Relaxed structures from a DFT study of the aqueous cleavage of the Si-N bond of Si(NH2)2F-NHSiH3 (a cluster model of silicon nitride) by HF2⁻ with NH4⁺; 3 further explicit waters, its parts already together

They can include metastable forms and fragments. Learned potentials proposed many of the starting structures.

The reactants' complex (3 F, 19 H, 4 N, 3 O and 2 Si atoms, singlet), relaxed in B3LYP-D4 in a continuum of water:
31
pbc="F F F"
N -1.89 1.041 -1.315
Si -0.42 0.251 -1.401
N 0.581 0.915 -0.064
F -0.41 -1.314 -0.99
N 0.316 0.37 -2.915
Si 0.258 1.659 -4.091
F -0.58 0.512 2.328
F 2.733 -0.437 0.5
N -0.674 -2.129 1.982
O 2.05 0.232 3.024
O 1.806 -2.811 0.856
O -2.801 1.651 1.504
H -2.308 1.306 -0.415
H 2.381 -0.021 2.129
H 0.82 1.903 -0.209
H 1.501 0.38 0.081
H 2.397 -3.263 1.476
H 1.55 1.687 -4.816
H -0.836 1.471 -5.077
H 0.035 2.938 -3.377
H -2.577 0.981 -2.064
H 0.902 -0.426 -3.18
H -1.422 -2.385 1.331
H 0.252 -2.426 1.584
H -0.677 -1.083 2.137
H 1.088 0.367 2.878
H -0.834 -2.61 2.873
H 0.09 0.849 0.869
H 2.217 -1.908 0.707
H -1.999 1.202 1.878
H -3.549 1.1 1.778

The products' complex (3 F, 19 H, 4 N, 3 O and 2 Si atoms, singlet), relaxed in B3LYP-D4 in a continuum of water:
31
pbc="F F F"
N 0.754 1.754 0.008
Si 0.931 -0.156 -0.06
N 1.194 -2.083 0.018
F 1.906 -0.036 1.342
N -0.065 2.76 2.714
Si -1.231 1.737 3.502
F 2.337 -0.023 -1.011
F -0.438 -0.305 0.955
N 0.977 -0.154 -4.007
O -1.814 -2.31 -1.782
O -0.084 -0.312 -1.437
O -2.23 -2.428 0.977
H 0.063 2.093 -0.666
H 1.636 2.224 -0.211
H -1.657 -1.658 1.153
H 1.479 -2.457 -0.891
H -0.386 3.696 2.458
H -1.805 2.322 4.749
H -2.356 1.495 2.569
H -0.559 0.469 3.864
H 0.457 2.086 0.951
H 0.838 2.851 3.183
H 0.258 -0.172 -4.734
H 1.602 -0.941 -4.196
H 1.527 0.695 -4.162
H -1.184 -1.54 -1.667
H -2.572 -1.948 -2.263
H 0.36 -0.235 -2.327
H 0.337 -2.578 0.283
H -2.19 -2.492 -0.005
H 1.914 -2.354 0.693

An intermediate (3 F, 19 H, 4 N, 3 O and 2 Si atoms, singlet), relaxed in B3LYP-D4 in a continuum of water:
31
pbc="F F F"
N -1.291 -0.365 -1.635
Si -0.397 1.104 -1.42
N 1.383 0.963 -0.873
F 0.164 1.049 -3.032
N -0.955 2.729 -1.547
Si -1.653 3.714 -0.312
F -0.804 1.091 0.285
F 2.446 -1.446 -0.415
N -0.218 -0.827 2.26
O 0.255 -2.693 -1.06
O 2.582 -1.056 2.113
O -1.046 -3.325 1.214
H -2.043 -0.56 -0.978
H 1.131 -2.292 -0.805
H 1.737 -0.025 -0.723
H 1.541 1.452 0.014
H 2.585 -1.256 1.128
H -0.729 3.973 0.824
H -1.986 5.023 -0.934
H -2.904 3.148 0.257
H -1.578 -0.597 -2.584
H -0.868 3.159 -2.466
H -0.598 -0.576 3.177
H 0.828 -0.887 2.307
H -0.589 -1.758 1.96
H -0.286 -1.898 -1.302
H -0.486 -0.108 1.564
H 2.013 1.382 -1.563
H 2.927 -1.853 2.542
H -0.541 -3.18 0.366
H -0.619 -4.083 1.64

An intermediate (3 F, 19 H, 4 N, 3 O and 2 Si atoms, singlet), relaxed in B3LYP-D4 in a continuum of water:
31
pbc="F F F"
N 1.377 0.618 -1.687
Si 0.009 1.624 -0.753
N -1.215 2.799 0.211
F 1.024 2.992 -0.93
N -1.072 0.22 -0.586
Si -2.258 -0.318 -1.692
F 0.791 1.285 0.742
F -0.744 2.037 -2.231
N -0.343 -0.777 2.747
O 1.686 -2.128 -0.572
O 2.986 -0.398 1.205
O -0.37 -2.894 1.019
H 2.307 1.039 -1.601
H 1.448 -0.356 -1.353
H -1.535 2.366 1.082
H -2.054 2.996 -0.342
H 2.304 0.296 1.14
H -2.884 -1.553 -1.141
H -3.355 0.665 -1.922
H -1.732 -0.665 -3.045
H 1.169 0.573 -2.688
H -0.9 -0.396 0.203
H -0.377 -2.143 1.698
H 0.218 -0.963 3.581
H 0.083 0.022 2.269
H 2.102 -2.898 -0.985
H -1.263 -0.476 3.074
H -0.799 3.703 0.454
H 2.644 -1.09 0.598
H -0.187 -3.698 1.527
H 0.938 -2.482 -0.021

An intermediate (3 F, 19 H, 4 N, 3 O and 2 Si atoms, singlet), relaxed in B3LYP-D4 in a continuum of water:
31
pbc="F F F"
N -0.425 -1.203 -2.214
Si 0.336 0.279 -1.401
N -0.573 0.929 0.042
F -0.604 1.237 -2.429
N 1.822 0.937 -1.91
Si 3.422 0.525 -1.374
F 1.118 -0.813 -0.334
F -2.324 -0.786 1.25
N 1.216 1.439 2.157
O -2.921 -1.721 -1.088
O -0.214 -2.352 1.662
O -2.242 0.826 3.33
H -0.56 -1.063 -3.222
H 0.128 -2.058 -2.09
H -1.259 0.248 0.454
H -1.102 1.779 -0.177
H -3.62 -1.171 -1.473
H 3.771 -0.89 -1.658
H 3.613 0.76 0.079
H 4.359 1.401 -2.121
H 0.1 1.157 0.847
H 1.767 1.669 -2.617
H 0.959 2.202 2.788
H 2.157 1.643 1.812
H 1.291 0.596 2.731
H -1.387 -1.408 -1.82
H -2.779 -1.363 -0.167
H 0.394 -1.947 1.02
H -1.034 -1.81 1.56
H -2.321 0.201 2.565
H -3.087 0.756 3.796

An intermediate (3 F, 19 H, 4 N, 3 O and 2 Si atoms, singlet), relaxed in B3LYP-D4 in a continuum of water:
31
pbc="F F F"
N -0.464 0.466 -1.562
Si 0.833 -0.609 -0.669
N 2.084 -1.739 0.218
F 2.092 0.186 -1.485
N 0.985 0.672 0.753
Si 2.111 2.048 0.577
F 0.698 -1.739 -1.915
F -0.415 -1.37 0.213
N -2.775 -1.096 -2.353
O -1.683 2.023 0.788
O 1.789 -0.829 2.764
O -2.847 -0.451 1.113
H -0.85 1.229 -0.993
H -1.291 -0.11 -1.874
H 1.828 -2.725 0.117
H 3.031 -1.642 -0.159
H 1.284 0.122 1.661
H 1.771 2.842 -0.621
H 1.941 2.892 1.784
H 3.494 1.536 0.529
H -0.068 0.899 -2.401
H 0.05 1.056 0.969
H -3.651 -0.622 -2.119
H -2.78 -1.983 -1.844
H -2.828 -1.331 -3.347
H -1.811 2.636 1.526
H -2.213 1.221 1.012
H 2.119 -1.521 1.258
H 2.562 -0.444 3.201
H -2.013 -0.879 0.833
H -2.983 -0.74 2.028

An intermediate (3 F, 19 H, 4 N, 3 O and 2 Si atoms, singlet), relaxed in B3LYP-D4 in a continuum of water:
31
pbc="F F F"
N 1.426 0.462 -1.888
Si 0.359 1.459 -0.839
N -0.816 2.496 0.357
F 1.072 2.956 -1.216
N -0.631 -0.125 -0.201
Si -2.053 -0.684 -1.14
F 1.38 1.264 0.529
F -0.823 1.648 -2.051
N -1.421 0.233 2.609
O 1.379 -2.256 -1.97
O 1.906 -0.886 2.146
O 1.057 -3.128 0.655
H 2.411 0.599 -1.655
H 1.358 -1.239 -1.954
H -1.131 1.979 1.187
H -1.655 2.832 -0.125
H 1.753 -0.101 1.58
H -2.532 -1.928 -0.491
H -3.101 0.351 -1.053
H -1.651 -0.975 -2.528
H 1.334 0.727 -2.871
H 0.053 -0.888 -0.161
H -2.334 0.604 2.883
H -1.43 -0.76 2.856
H -0.919 0.004 0.8
H 0.647 -2.517 -2.549
H -0.73 0.672 3.224
H -0.323 3.326 0.697
H 2.866 -0.913 2.278
H 1.371 -2.358 1.177
H 1.175 -2.856 -0.284

An intermediate (3 F, 19 H, 4 N, 3 O and 2 Si atoms, singlet), relaxed in B3LYP-D4 in a continuum of water:
31
pbc="F F F"
N -0.314 -1.823 -0.328
Si -1.574 -0.823 0.412
N -2.761 -1.471 1.483
F -0.492 -0.512 1.777
N -1.592 0.915 0.048
Si -2.888 1.649 -0.85
F -2.603 -1.087 -0.968
F 1.962 2.826 0.191
N 2.086 0.485 1.752
O 3.656 -1.08 -0.013
O 0.629 1.707 -1.413
O 1.644 -0.725 -1.819
H -0.684 -2.535 -0.958
H 0.868 -1.141 -1.299
H -2.546 -1.697 2.449
H -3.57 -1.975 1.135
H -1.283 1.483 0.838
H -2.753 1.411 -2.307
H -2.794 3.117 -0.624
H -4.25 1.225 -0.432
H 0.291 -2.288 0.349
H 2.076 1.419 1.299
H 2.699 -0.151 1.19
H 1.118 0.105 1.778
H 2.451 0.566 2.705
H 2.995 -1.032 -0.749
H 3.734 -2.022 0.199
H -0.184 1.387 -0.913
H 1.362 2.331 -0.555
H 1.089 0.863 -1.676
H 1.63 -1.128 -2.701

An intermediate (3 F, 19 H, 4 N, 3 O and 2 Si atoms, singlet), relaxed in B3LYP-D4 in a continuum of water:
31
pbc="F F F"
N -1.715 -1.585 -2.364
Si -1.439 -0.538 -1.042
N -2.457 0.058 0.229
F -1.755 0.845 -2.004
N 0.335 0.057 -0.896
Si 1.507 -0.683 -2.056
F -0.974 -1.896 -0.053
F 1.397 0.208 1.696
N -0.02 -1.808 2.55
O 2.934 2.041 0.62
O -0.781 1.809 1.802
O 0.501 3.017 -0.43
H -2.098 -1.259 -3.245
H -1.718 -2.596 -2.273
H -3.186 0.723 -0.022
H -2.8 -0.602 0.924
H 0.344 1.088 -1.015
H 2.835 -0.125 -1.72
H 1.484 -2.143 -1.857
H 1.1 -0.29 -3.417
H 0.696 -0.07 0.076
H 0.517 -2.617 2.878
H 0.625 -0.996 2.313
H -0.524 -2.047 1.678
H -0.69 -1.533 3.276
H 2.415 1.308 1.046
H 3.458 1.607 -0.07
H 0.038 1.266 1.874
H -1.399 1.22 1.301
H 1.415 2.799 -0.139
H -0.045 2.743 0.341
